Relaxed structures from a DFT study of Ga on As's site at the Ga core of the 30° Shockley partial in GaAs (F-43m)

They can include metastable forms and reference structures, such as a clean host or a free molecule. Learned potentials proposed many of the starting structures, and made any amorphous part.

The defect in the perfect supercell (As287Ga289, charge -1, net moment 1 μB), relaxed in r2SCAN:
576
Lattice="20.8284 -19.6372 0 20.8284 19.6372 0 0 0 16.0337" pbc="T T T"
As 20.829 -17.182 0
Ga 23.141 -16.365 0.001
As 16.2 -13.906 0.002
As 23.141 -13.91 0.001
Ga 18.513 -13.089 0.001
Ga 25.455 -13.092 0
As 11.571 -10.635 0.001
As 18.513 -10.635 0.001
As 25.454 -10.638 0.001
Ga 13.885 -9.818 0.001
Ga 20.827 -9.818 0.001
Ga 27.768 -9.818 -0.001
As 13.885 -7.363 0
As 20.827 -7.364 0.001
As 27.771 -7.365 0.002
Ga 9.256 -6.545 0
Ga 16.199 -6.545 0
Ga 23.142 -6.546 0.002
As 9.258 -4.09 -0.001
As 16.2 -4.09 0
As 23.14 -4.092 0.003
As 30.069 -4.081 0.038
Ga 4.628 -3.273 -0.001
Ga 11.571 -3.272 0
Ga 18.514 -3.273 0.001
Ga 25.456 -3.277 0.006
As 4.629 -0.819 -0.001
As 11.572 -0.817 0
As 18.516 -0.819 0.001
As 25.46 -0.82 0.005
As 32.386 -0.802 0.041
Ga 6.942 0 0
Ga 13.887 0.002 0
Ga 20.831 0 0.002
Ga 27.779 -0.005 0.008
As 6.943 2.454 0
As 13.887 2.455 -0.001
As 20.831 2.454 0
As 27.775 2.452 0.005
As 34.715 2.455 0.004
Ga 9.257 3.274 0
Ga 16.202 3.274 -0.001
Ga 23.146 3.272 0.002
Ga 30.089 3.274 0.006
Ga 37.027 3.276 0
As 9.257 5.726 -0.001
As 23.144 5.727 0
As 30.085 5.73 0.003
Ga 25.458 6.545 0.001
Ga 32.4 6.546 0.002
Ga 11.572 6.55 -0.001
As 25.457 9 -0.001
Ga 27.77 9.82 0
As 27.771 12.274 -0.001
Ga 18.505 16.36 0
Ga 20.826 19.636 0.001
Ga 19.668 -16.367 2.003
As 19.669 -13.911 2.005
As 26.615 -13.909 2.004
Ga 15.042 -13.089 2.006
Ga 21.983 -13.093 2.005
As 15.042 -10.634 2.006
As 21.982 -10.638 2.005
As 28.93 -10.635 2.002
Ga 10.414 -9.818 2.005
Ga 17.356 -9.817 2.005
Ga 24.297 -9.82 2.005
Ga 31.245 -9.809 1.997
As 10.414 -7.363 2.004
As 17.356 -7.363 2.005
As 24.296 -7.366 2.006
As 31.245 -7.357 1.996
Ga 12.728 -6.545 2.004
Ga 19.67 -6.546 2.005
Ga 26.612 -6.547 2.004
Ga 33.562 -6.525 1.972
As 5.788 -4.091 2.003
As 12.729 -4.09 2.004
As 19.67 -4.092 2.006
As 26.592 -4.093 2.021
As 33.533 -4.072 1.993
Ga 8.101 -3.272 2.004
Ga 15.043 -3.272 2.004
Ga 21.985 -3.274 2.007
Ga 28.905 -3.279 2.017
Ga 35.857 -3.285 1.976
As 1.159 -0.818 2.004
As 8.101 -0.818 2.004
As 15.044 -0.818 2.004
As 21.987 -0.819 2.007
As 28.93 -0.819 2.017
As 35.867 -0.823 1.998
Ga 3.471 0 2.004
Ga 10.415 0.001 2.004
Ga 17.359 0 2.004
Ga 24.304 -0.003 2.008
Ga 31.241 0.025 2.02
Ga 38.178 -0.006 1.999
As 3.472 2.455 2.004
As 10.415 2.455 2.004
As 17.359 2.453 2.003
As 24.303 2.453 2.007
As 31.237 2.476 2.022
As 38.184 2.452 2.004
Ga 5.786 3.274 2.004
Ga 12.73 3.275 2.003
Ga 19.674 3.274 2.004
Ga 26.618 3.271 2.008
Ga 33.557 3.275 2.006
As 12.73 5.727 2.002
As 19.672 5.728 2.001
As 26.616 5.727 2.006
As 33.557 5.731 2.007
Ga 8.101 6.549 2.002
Ga 15.044 6.548 2.001
Ga 21.987 6.546 2.003
Ga 28.929 6.547 2.007
As 15.042 9 1.995
As 21.985 9 2.001
As 28.928 9.002 2.005
Ga 17.352 9.827 1.997
Ga 24.299 9.818 2.003
As 17.346 12.281 1.986
As 24.299 12.273 2.001
Ga 19.662 13.094 1.997
Ga 26.613 13.092 2.003
As 19.678 15.547 2.001
Ga 21.988 16.363 2.004
As 20.827 -17.184 4.008
Ga 23.141 -16.365 4.008
As 16.198 -13.911 4.009
As 23.142 -13.91 4.008
Ga 18.512 -13.093 4.009
Ga 25.457 -13.091 4.008
As 11.57 -10.635 4.01
As 18.512 -10.638 4.009
As 25.457 -10.636 4.008
Ga 13.884 -9.817 4.01
Ga 20.826 -9.82 4.009
Ga 27.773 -9.816 4.006
As 13.884 -7.362 4.009
As 20.826 -7.365 4.01
As 27.773 -7.362 4.008
Ga 9.257 -6.545 4.008
Ga 16.198 -6.545 4.009
Ga 23.14 -6.547 4.011
Ga 30.091 -6.544 4.002
As 9.259 -4.09 4.007
As 16.199 -4.091 4.009
As 23.132 -4.093 4.017
As 30.085 -4.089 4.015
As 37.023 -4.089 3.992
Ga 4.631 -3.273 4.008
Ga 11.572 -3.272 4.008
Ga 18.514 -3.274 4.009
Ga 25.445 -3.275 4.021
Ga 32.409 -3.279 4.007
As 4.63 -0.818 4.008
As 11.573 -0.818 4.008
As 18.516 -0.82 4.008
As 25.457 -0.819 4.016
As 32.398 -0.819 4.018
As 39.34 -0.82 4.005
Ga 6.944 0.001 4.008
Ga 13.887 0.001 4.008
Ga 20.831 -0.001 4.01
Ga 27.774 -0.002 4.015
Ga 34.714 -0.007 4.004
As 6.944 2.456 4.008
As 13.888 2.454 4.007
As 20.831 2.454 4.008
As 27.772 2.455 4.017
As 34.713 2.452 4.01
Ga 9.258 3.276 4.008
Ga 16.202 3.272 4.007
Ga 23.146 3.272 4.01
Ga 30.083 3.285 4.022
Ga 37.026 3.269 4.008
As 9.259 5.729 4.007
As 16.202 5.726 4.004
As 23.145 5.726 4.008
As 30.083 5.738 4.017
Ga 18.515 6.549 4.005
Ga 25.459 6.545 4.01
Ga 32.4 6.547 4.011
Ga 11.573 6.551 4.005
As 11.572 9.004 4.003
As 18.514 9.002 4
As 25.458 9 4.007
Ga 13.888 9.826 3.997
Ga 20.827 9.819 4.004
Ga 27.771 9.819 4.009
As 13.882 12.279 3.987
As 20.826 12.273 4.001
As 27.771 12.274 4.007
Ga 16.197 13.094 3.997
Ga 23.14 13.091 4.005
As 23.148 15.546 4.007
Ga 18.51 16.36 4
Ga 20.825 19.634 4.007
Ga 19.669 -16.367 6.013
As 19.67 -13.911 6.013
As 26.615 -13.909 6.012
Ga 15.041 -13.093 6.013
Ga 21.984 -13.092 6.013
As 15.04 -10.637 6.013
As 21.985 -10.637 6.013
As 28.93 -10.635 6.011
Ga 10.413 -9.817 6.014
Ga 17.354 -9.819 6.013
Ga 24.3 -9.819 6.013
As 10.413 -7.362 6.013
As 17.354 -7.364 6.013
As 24.3 -7.364 6.014
As 31.244 -7.362 6.01
Ga 12.727 -6.544 6.013
Ga 19.669 -6.547 6.014
Ga 26.617 -6.547 6.013
Ga 33.563 -6.548 6
As 5.792 -4.091 6.01
As 12.728 -4.09 6.013
As 19.666 -4.092 6.016
As 26.615 -4.092 6.019
As 33.56 -4.094 6.016
Ga 8.104 -3.272 6.011
Ga 15.042 -3.272 6.013
Ga 21.979 -3.273 6.019
Ga 28.935 -3.278 6.02
Ga 35.876 -3.279 6.005
As 1.157 -0.819 6.011
As 8.102 -0.817 6.012
As 15.044 -0.819 6.012
As 21.986 -0.819 6.017
As 28.932 -0.821 6.021
As 35.87 -0.821 6.013
Ga 3.47 0 6.012
Ga 10.416 0.002 6.012
Ga 17.359 -0.002 6.012
Ga 24.302 -0.001 6.019
Ga 31.249 -0.005 6.023
Ga 38.184 -0.006 6.012
As 3.472 2.455 6.012
As 10.416 2.456 6.012
As 17.361 2.45 6.009
As 24.3 2.454 6.017
As 31.243 2.453 6.021
As 38.184 2.452 6.013
Ga 5.785 3.274 6.012
Ga 12.73 3.275 6.011
Ga 19.674 3.273 6.012
Ga 26.616 3.271 6.019
Ga 33.559 3.269 6.015
As 12.73 5.728 6.01
As 19.673 5.727 6.009
As 26.614 5.727 6.017
As 33.556 5.726 6.015
Ga 8.101 6.548 6.012
Ga 15.045 6.547 6.006
Ga 21.987 6.545 6.011
Ga 28.927 6.551 6.02
As 15.044 9 6.002
As 21.987 8.999 6.008
As 28.927 9.005 6.016
Ga 10.418 9.822 6.01
Ga 17.358 9.82 6.006
Ga 24.3 9.818 6.011
As 17.357 12.274 6.002
As 24.301 12.272 6.009
Ga 19.67 13.091 6.006
Ga 26.614 13.092 6.011
As 19.673 15.545 6.005
Ga 21.986 16.363 6.008
As 20.828 -17.184 8.017
Ga 23.141 -16.365 8.017
As 16.198 -13.911 8.018
As 23.142 -13.91 8.017
Ga 18.512 -13.093 8.017
Ga 25.457 -13.091 8.017
As 11.57 -10.636 8.018
As 18.512 -10.638 8.017
As 25.457 -10.637 8.017
Ga 13.884 -9.818 8.017
Ga 20.826 -9.82 8.017
Ga 27.773 -9.818 8.017
As 13.884 -7.363 8.017
As 20.826 -7.365 8.017
As 27.773 -7.364 8.018
Ga 30.093 -6.551 8.021
Ga 9.256 -6.544 8.017
Ga 16.198 -6.545 8.017
Ga 23.141 -6.547 8.017
As 9.258 -4.09 8.017
As 16.197 -4.091 8.018
As 23.14 -4.092 8.02
As 30.091 -4.095 8.029
As 37.033 -4.093 8.009
Ga 4.634 -3.272 8.012
Ga 11.572 -3.272 8.017
Ga 18.511 -3.273 8.02
Ga 25.457 -3.276 8.021
Ga 32.41 -3.282 8.023
As 4.631 -0.818 8.015
As 11.572 -0.818 8.016
As 18.515 -0.819 8.018
As 25.46 -0.82 8.023
As 32.405 -0.824 8.032
As 39.343 -0.821 8.017
Ga 6.944 0.001 8.016
Ga 13.887 0 8.016
Ga 20.829 0 8.02
Ga 27.779 -0.006 8.027
Ga 34.721 -0.008 8.024
As 6.944 2.456 8.016
As 13.887 2.453 8.015
As 20.829 2.455 8.018
As 27.774 2.451 8.024
As 34.714 2.451 8.02
Ga 9.258 3.275 8.016
Ga 16.204 3.268 8.012
Ga 23.144 3.273 8.02
Ga 30.089 3.27 8.024
Ga 37.028 3.269 8.019
As 9.259 5.728 8.016
As 16.205 5.719 8.007
As 23.143 5.728 8.018
As 30.085 5.727 8.021
Ga 11.574 6.548 8.015
Ga 18.516 6.546 8.013
Ga 25.457 6.546 8.02
Ga 32.4 6.545 8.019
As 11.573 9.001 8.015
As 18.517 8.999 8.01
As 25.456 9.001 8.017
Ga 13.891 9.816 8.008
Ga 20.829 9.818 8.012
Ga 27.769 9.822 8.019
As 13.889 12.268 8.004
As 20.83 12.272 8.01
As 27.77 12.276 8.017
Ga 16.203 13.089 8.011
Ga 23.143 13.091 8.013
As 23.153 15.545 8.008
Ga 18.518 16.36 8.011
Ga 20.827 19.634 8.016
Ga 19.669 -16.366 10.022
As 19.67 -13.911 10.021
As 26.615 -13.91 10.02
Ga 15.042 -13.091 10.022
Ga 21.983 -13.092 10.021
As 15.041 -10.636 10.021
As 21.983 -10.638 10.021
As 28.93 -10.637 10.021
Ga 10.413 -9.818 10.022
Ga 17.355 -9.818 10.021
Ga 24.297 -9.82 10.021
As 10.413 -7.363 10.021
As 17.355 -7.363 10.021
As 24.296 -7.365 10.021
As 31.247 -7.365 10.026
Ga 26.613 -6.55 10.023
Ga 33.574 -6.565 10.023
Ga 12.727 -6.545 10.021
Ga 19.67 -6.546 10.022
As 5.787 -4.09 10.02
As 12.728 -4.09 10.021
As 19.67 -4.091 10.022
As 26.61 -4.095 10.027
As 33.575 -4.107 10.022
Ga 8.1 -3.272 10.021
Ga 15.042 -3.272 10.022
Ga 21.985 -3.274 10.024
Ga 28.93 -3.282 10.034
Ga 35.894 -3.285 10.031
As 1.161 -0.818 10.019
As 8.1 -0.818 10.02
As 15.043 -0.818 10.021
As 21.987 -0.819 10.024
As 28.936 -0.825 10.034
As 35.873 -0.824 10.029
Ga 3.472 0 10.019
Ga 10.414 0 10.02
Ga 17.358 0 10.022
Ga 24.304 -0.002 10.027
Ga 31.254 -0.007 10.04
Ga 38.185 -0.006 10.025
As 3.473 2.455 10.02
As 10.415 2.453 10.02
As 17.358 2.454 10.02
As 24.302 2.453 10.024
As 31.246 2.454 10.03
As 38.185 2.452 10.023
Ga 5.786 3.274 10.02
Ga 12.729 3.272 10.019
Ga 19.672 3.274 10.021
Ga 26.618 3.27 10.027
Ga 33.56 3.272 10.026
As 12.73 5.724 10.018
As 19.671 5.728 10.02
As 26.615 5.726 10.024
As 33.556 5.729 10.022
Ga 8.101 6.547 10.021
Ga 15.049 6.534 10.009
Ga 21.985 6.547 10.021
Ga 28.929 6.546 10.025
As 15.052 8.979 10.002
As 21.985 9.001 10.019
As 28.927 9.002 10.022
Ga 10.418 9.82 10.023
Ga 17.358 9.82 10.013
Ga 24.298 9.819 10.021
As 17.358 12.273 10.017
As 24.299 12.274 10.019
Ga 19.671 13.091 10.014
Ga 26.612 13.093 10.021
As 19.694 15.545 10.005
Ga 21.999 16.363 10.011
As 20.83 -17.181 12.025
Ga 23.142 -16.365 12.024
As 16.2 -13.906 12.025
As 23.141 -13.91 12.025
Ga 18.514 -13.09 12.025
Ga 25.455 -13.093 12.024
As 11.571 -10.636 12.026
As 18.513 -10.635 12.025
As 25.453 -10.639 12.024
Ga 13.885 -9.818 12.026
Ga 20.827 -9.818 12.025
Ga 27.768 -9.822 12.026
As 13.884 -7.363 12.025
As 20.827 -7.364 12.026
As 27.765 -7.369 12.025
Ga 30.085 -6.564 12.041
Ga 9.256 -6.545 12.025
Ga 16.199 -6.545 12.026
Ga 23.142 -6.546 12.027
As 9.257 -4.09 12.025
As 16.199 -4.091 12.026
As 23.141 -4.092 12.028
As 30.082 -4.105 12.043
As 37.067 -4.081 12.023
Ga 4.628 -3.273 12.024
Ga 11.571 -3.272 12.025
Ga 18.514 -3.273 12.026
Ga 25.458 -3.276 12.033
Ga 32.402 -3.293 12.015
As 4.629 -0.819 12.025
As 11.572 -0.818 12.025
As 18.515 -0.819 12.026
As 25.461 -0.82 12.03
As 39.349 -0.818 12.027
Ga -0.001 -0.001 12.023
Ga 6.942 -0.001 12.024
Ga 13.886 0.001 12.025
Ga 20.831 0 12.028
Ga 27.78 -0.006 12.039
Ga 34.731 -0.002 12.047
As 6.942 2.453 12.025
As 13.887 2.455 12.024
As 20.83 2.455 12.026
As 27.775 2.451 12.031
As 34.716 2.456 12.028
Ga 9.256 3.272 12.024
Ga 16.201 3.274 12.025
Ga 23.145 3.272 12.028
Ga 30.089 3.272 12.034
Ga 37.029 3.275 12.028
As 9.256 5.724 12.024
As 16.2 5.726 12.023
As 23.143 5.727 12.026
As 30.086 5.729 12.028
Ga 11.571 6.546 12.022
Ga 18.513 6.549 12.023
Ga 25.458 6.545 12.027
Ga 32.4 6.546 12.028
As 11.572 8.994 12.025
As 18.512 9.002 12.022
As 25.456 9 12.025
Ga 13.896 9.8 12.002
Ga 20.825 9.821 12.023
Ga 27.77 9.82 12.026
As 13.891 12.232 12.014
As 20.826 12.275 12.022
As 27.77 12.274 12.025
Ga 16.187 13.103 12.016
Ga 23.139 13.092 12.023
As 23.145 15.547 12.023
Ga 18.533 16.359 12.005
As 32.413 -0.828 12.05
Ga 19.68 -16.35 14.03
As 19.677 -13.898 14.03
As 26.605 -13.92 14.029
Ga 15.042 -13.091 14.031
Ga 21.989 -13.085 14.03
As 28.911 -10.659 14.029
As 15.042 -10.635 14.03
As 21.986 -10.633 14.03
Ga 10.414 -9.818 14.03
Ga 17.356 -9.818 14.03
Ga 24.3 -9.817 14.03
As 10.414 -7.363 14.029
As 17.356 -7.363 14.03
As 24.299 -7.363 14.031
As 31.23 -7.408 14.03
Ga 12.728 -6.545 14.03
Ga 19.67 -6.546 14.03
Ga 26.615 -6.547 14.033
Ga 33.511 -6.491 13.955
As 5.787 -4.09 14.029
As 12.728 -4.09 14.029
As 19.67 -4.091 14.03
As 26.613 -4.092 14.035
Ga 8.1 -3.272 14.029
Ga 15.043 -3.272 14.03
Ga 21.985 -3.274 14.032
Ga 35.81 -3.256 13.979
As 1.156 -0.82 14.029
As 8.1 -0.818 14.029
As 15.044 -0.818 14.03
As 21.988 -0.819 14.032
As 28.936 -0.824 14.04
As 35.912 -0.796 14.035
Ga 3.467 -0.003 14.029
Ga 10.414 0.001 14.029
Ga 17.359 0 14.03
Ga 24.304 -0.003 14.034
Ga 38.197 0.027 14.03
As 3.468 2.45 14.029
As 10.415 2.455 14.029
As 17.359 2.454 14.029
As 24.302 2.453 14.032
As 31.244 2.455 14.035
As 38.201 2.478 14.031
Ga 5.78 3.266 14.029
Ga 12.729 3.276 14.028
Ga 19.673 3.274 14.03
Ga 26.619 3.27 14.034
Ga 33.559 3.272 14.034
As 12.729 5.728 14.028
As 19.671 5.728 14.028
As 26.615 5.726 14.031
As 33.557 5.729 14.031
Ga 8.089 6.533 14.029
Ga 21.986 6.547 14.029
Ga 28.929 6.547 14.032
Ga 15.043 6.55 14.027
As 15.04 8.999 14.024
As 21.984 9.001 14.027
As 28.928 9.002 14.03
Ga 10.392 9.799 14.027
Ga 17.35 9.828 14.024
Ga 24.298 9.819 14.029
As 17.348 12.28 14.023
As 24.298 12.274 14.028
Ga 19.66 13.095 14.025
Ga 26.612 13.092 14.029
As 19.672 15.549 14.026
Ga 21.982 16.361 14.028
Ga 33.589 -4.107 14.085
Ga 28.934 -3.284 14.058
Ga 31.256 -0.004 14.058
Ga 30.088 -6.535 16.021
As 37.026 -4.07 15.999
Ga 32.395 -3.265 15.965
As 39.346 -0.817 16.031
Ga 34.707 -0.006 16.023
As 16.201 5.726 16.031
Ga 18.514 6.55 16.031
As 11.571 8.999 16.029
As 18.511 9.003 16.028
Ga 13.884 9.838 16.027
Ga 20.825 9.821 16.03
As 13.861 12.284 15.988
As 20.825 12.275 16.028
Ga 16.171 13.114 16.018
Ga 23.138 13.091 16.031
As 23.145 15.546 16.032
